Relaxed structures from a DFT study of these cases:
- a single Mo adatom on bare tetragonal W2N(001), of the β-Mo2N type
- a 2-atom Mo cluster on bare tetragonal W2N(001), of the β-Mo2N type
- a 3-atom Mo cluster on bare tetragonal W2N(001), of the β-Mo2N type
- a 4-atom Mo cluster on bare tetragonal W2N(001), of the β-Mo2N type
- a 5-atom Mo cluster on bare tetragonal W2N(001), of the β-Mo2N type
- a 6-atom Mo cluster on bare tetragonal W2N(001), of the β-Mo2N type

They can include metastable forms and reference structures, such as a clean host or a free molecule. Learned potentials proposed many of the starting structures, and made any amorphous part.

A slab (Mo6N32W64, net moment 1.9 μB), relaxed in RPBE with the first 48 atoms held:
102
Lattice="12.1025 0 0 0 12.1025 0 0 0 24.8" pbc="T T F"
W 3.026 0 2
W 9.077 0 2
W 0 3.026 2
W 6.051 3.026 2
W 3.026 6.051 2
W 9.077 6.051 2
W 0 9.077 2
W 6.051 9.077 2
N 4.538 1.513 2.143
N 10.59 1.513 2.143
N 1.513 4.538 2.143
N 7.564 4.538 2.143
N 4.538 7.564 2.143
N 10.59 7.564 2.143
N 1.513 10.59 2.143
N 7.564 10.59 2.143
W 0 0 2.286
W 6.051 0 2.286
W 3.026 3.026 2.286
W 9.077 3.026 2.286
W 0 6.051 2.286
W 6.051 6.051 2.286
W 3.026 9.077 2.286
W 9.077 9.077 2.286
W 1.513 1.513 3.96
W 7.564 1.513 3.96
W 4.538 4.538 3.96
W 10.59 4.538 3.96
W 1.513 7.564 3.96
W 7.564 7.564 3.96
W 4.538 10.59 3.96
W 10.59 10.59 3.96
N 3.026 0 4.103
N 9.077 0 4.103
N 0 3.026 4.103
N 6.051 3.026 4.103
N 3.026 6.051 4.103
N 9.077 6.051 4.103
N 0 9.077 4.103
N 6.051 9.077 4.103
W 4.538 1.513 4.246
W 10.59 1.513 4.246
W 1.513 4.538 4.246
W 7.564 4.538 4.246
W 4.538 7.564 4.246
W 10.59 7.564 4.246
W 1.513 10.59 4.246
W 7.564 10.59 4.246
W 3.042 3.001 5.943
W 12.086 6.076 5.942
N 7.56 1.51 6.104
N 4.538 4.52 6.133
N 10.59 4.557 6.133
N 7.568 7.567 6.104
W 9.061 9.12 6.144
N 4.547 10.587 6.117
N 10.581 10.593 6.117
W 6.067 12.059 6.144
N 1.507 1.533 6.153
W 9.067 3.036 6.211
W 6.061 6.041 6.211
N 1.519 7.544 6.153
W 3.062 9.099 6.168
W 12.066 12.081 6.168
W 3.014 0.003 6.357
W 11.976 2.924 6.37
W 6.122 3.091 6.38
W 9.006 5.986 6.38
W 3.152 6.153 6.37
W 0.012 9.074 6.357
W 6.095 9.104 6.4
W 9.033 12.076 6.4
N 3.093 3.066 8.04
N 12.035 6.012 8.04
W 7.569 1.515 8.136
W 1.513 4.539 8.068
W 7.564 4.538 8.109
W 7.559 7.562 8.136
W 7.564 10.589 8.09
W 4.463 1.472 8.214
W 10.589 1.517 8.173
W 10.577 4.388 8.239
W 4.551 4.69 8.239
W 4.539 7.56 8.173
W 10.666 7.606 8.214
W 10.64 10.445 8.208
W 1.513 10.589 8.231
W 4.488 10.734 8.208
W 1.415 1.35 8.31
W 1.61 7.727 8.31
N 6.123 0.003 8.402
N 3.14 9.127 8.386
N 9.005 9.074 8.402
N 11.988 12.052 8.386
N 8.987 3.004 8.54
N 6.141 6.073 8.54
Mo 0.246 3.185 9.917
Mo 2.779 5.892 9.918
Mo 3.069 0.36 9.972
Mo 12.059 8.717 9.972
Mo 2.735 3.087 10.07
Mo 0.291 5.99 10.07

A slab (Mo6N32W64, net moment 1.4 μB), relaxed in r2SCAN+rVV10 with the first 48 atoms held:
102
Lattice="12.1025 0 0 0 12.1025 0 0 0 24.8" pbc="T T F"
W 3.026 0 2
W 9.077 0 2
W 0 3.026 2
W 6.051 3.026 2
W 3.026 6.051 2
W 9.077 6.051 2
W 0 9.077 2
W 6.051 9.077 2
N 4.538 1.513 2.143
N 10.59 1.513 2.143
N 1.513 4.538 2.143
N 7.564 4.538 2.143
N 4.538 7.564 2.143
N 10.59 7.564 2.143
N 1.513 10.59 2.143
N 7.564 10.59 2.143
W 0 0 2.286
W 6.051 0 2.286
W 3.026 3.026 2.286
W 9.077 3.026 2.286
W 0 6.051 2.286
W 6.051 6.051 2.286
W 3.026 9.077 2.286
W 9.077 9.077 2.286
W 1.513 1.513 3.96
W 7.564 1.513 3.96
W 4.538 4.538 3.96
W 10.59 4.538 3.96
W 1.513 7.564 3.96
W 7.564 7.564 3.96
W 4.538 10.59 3.96
W 10.59 10.59 3.96
N 3.026 0 4.103
N 9.077 0 4.103
N 0 3.026 4.103
N 6.051 3.026 4.103
N 3.026 6.051 4.103
N 9.077 6.051 4.103
N 0 9.077 4.103
N 6.051 9.077 4.103
W 4.538 1.513 4.246
W 10.59 1.513 4.246
W 1.513 4.538 4.246
W 7.564 4.538 4.246
W 4.538 7.564 4.246
W 10.59 7.564 4.246
W 1.513 10.59 4.246
W 7.564 10.59 4.246
W 3.055 3 5.888
W 12.066 6.103 5.982
N 1.512 1.545 6.121
N 7.561 1.506 6.051
W 9.057 3.047 6.117
N 4.545 4.539 6.076
N 10.591 4.56 6.071
W 6.066 6.048 6.135
N 1.519 7.567 6.062
N 7.566 7.566 6.057
W 3.05 9.096 6.1
W 9.06 9.087 6.094
N 4.552 10.583 6.066
N 10.587 10.595 6.055
W 6.086 12.037 6.063
W 12.083 12.088 6.089
W 6.131 3.115 6.306
W 9.063 6.045 6.339
W 3.154 6.183 6.296
W 6.095 9.097 6.348
W 12.08 9.055 6.319
W 9.013 12.046 6.331
W 3.006 12.09 6.311
W 11.96 2.928 6.353
N 3.175 3.134 7.922
W 1.557 4.592 7.941
W 7.533 4.531 8.002
W 10.586 7.567 7.988
W 1.543 10.553 8.04
W 7.562 10.588 7.993
W 4.466 1.476 8.084
W 7.523 1.538 8.051
W 10.541 1.504 8.075
W 10.528 4.388 8.136
N 12.056 6.106 8.061
W 1.633 7.587 8.13
W 4.512 7.555 8.071
W 7.6 7.583 8.055
W 10.557 10.492 8.052
W 4.465 10.708 8.121
W 1.331 1.217 8.2
W 4.588 4.703 8.162
N 3.076 9.106 8.309
N 11.948 11.958 8.304
N 6.122 12.068 8.251
N 8.977 3.007 8.367
N 6.16 6.124 8.388
N 9.049 9.064 8.376
Mo 0.204 3.111 9.676
Mo 3.099 0.339 9.774
Mo 2.754 3.081 9.935
Mo 2.782 5.816 9.871
Mo 0.281 5.66 10.117
Mo 1.586 4.399 11.641

A slab (Mo6N32W64, net moment 0.3 μB), relaxed in RPBE with the first 48 atoms held:
102
Lattice="12.1025 0 0 0 12.1025 0 0 0 24.8" pbc="T T F"
W 3.026 0 2
W 9.077 0 2
W 0 3.026 2
W 6.051 3.026 2
W 3.026 6.051 2
W 9.077 6.051 2
W 0 9.077 2
W 6.051 9.077 2
N 4.538 1.513 2.143
N 10.59 1.513 2.143
N 1.513 4.538 2.143
N 7.564 4.538 2.143
N 4.538 7.564 2.143
N 10.59 7.564 2.143
N 1.513 10.59 2.143
N 7.564 10.59 2.143
W 0 0 2.286
W 6.051 0 2.286
W 3.026 3.026 2.286
W 9.077 3.026 2.286
W 0 6.051 2.286
W 6.051 6.051 2.286
W 3.026 9.077 2.286
W 9.077 9.077 2.286
W 1.513 1.513 3.96
W 7.564 1.513 3.96
W 4.538 4.538 3.96
W 10.59 4.538 3.96
W 1.513 7.564 3.96
W 7.564 7.564 3.96
W 4.538 10.59 3.96
W 10.59 10.59 3.96
N 3.026 0 4.103
N 9.077 0 4.103
N 0 3.026 4.103
N 6.051 3.026 4.103
N 3.026 6.051 4.103
N 9.077 6.051 4.103
N 0 9.077 4.103
N 6.051 9.077 4.103
W 4.538 1.513 4.246
W 10.59 1.513 4.246
W 1.513 4.538 4.246
W 7.564 4.538 4.246
W 4.538 7.564 4.246
W 10.59 7.564 4.246
W 1.513 10.59 4.246
W 7.564 10.59 4.246
W 3.045 3.01 5.954
N 7.564 1.506 6.106
N 4.539 4.531 6.137
N 10.59 4.553 6.119
W 12.076 6.093 6.095
N 1.524 7.568 6.117
N 7.564 7.561 6.113
N 4.55 10.587 6.122
N 10.592 10.589 6.107
W 6.081 12.049 6.145
N 1.516 1.534 6.167
W 9.067 3.041 6.193
W 6.062 6.043 6.211
W 3.038 9.102 6.192
W 9.075 9.076 6.162
W 0.004 12.088 6.176
W 11.985 2.938 6.397
W 6.125 3.099 6.374
W 9.072 6.054 6.409
W 3.135 6.156 6.369
W 6.088 9.097 6.41
W 12.088 9.062 6.389
W 2.997 12.08 6.355
W 9.035 12.063 6.392
N 3.113 3.08 8.036
W 7.544 1.535 8.138
W 7.542 4.532 8.103
W 1.536 4.568 8.095
W 7.591 7.588 8.147
W 10.57 7.589 8.096
W 10.568 10.519 8.142
W 1.55 10.59 8.138
W 7.57 10.587 8.091
W 4.463 1.445 8.222
W 10.58 1.524 8.174
W 10.572 4.402 8.226
N 12.043 6.112 8.217
W 1.616 7.584 8.224
W 4.51 7.55 8.171
W 4.476 10.69 8.206
W 1.414 1.296 8.327
W 4.581 4.676 8.269
N 3.064 9.109 8.446
N 11.995 11.995 8.42
N 6.133 12.07 8.389
N 8.997 3.015 8.49
N 6.147 6.111 8.508
N 9.055 9.078 8.522
Mo 0.212 3.138 9.91
Mo 3.128 0.417 10.007
Mo 2.817 5.847 10.031
Mo 2.811 3.087 10.113
Mo 0.293 5.697 10.291
Mo 1.663 4.45 11.837
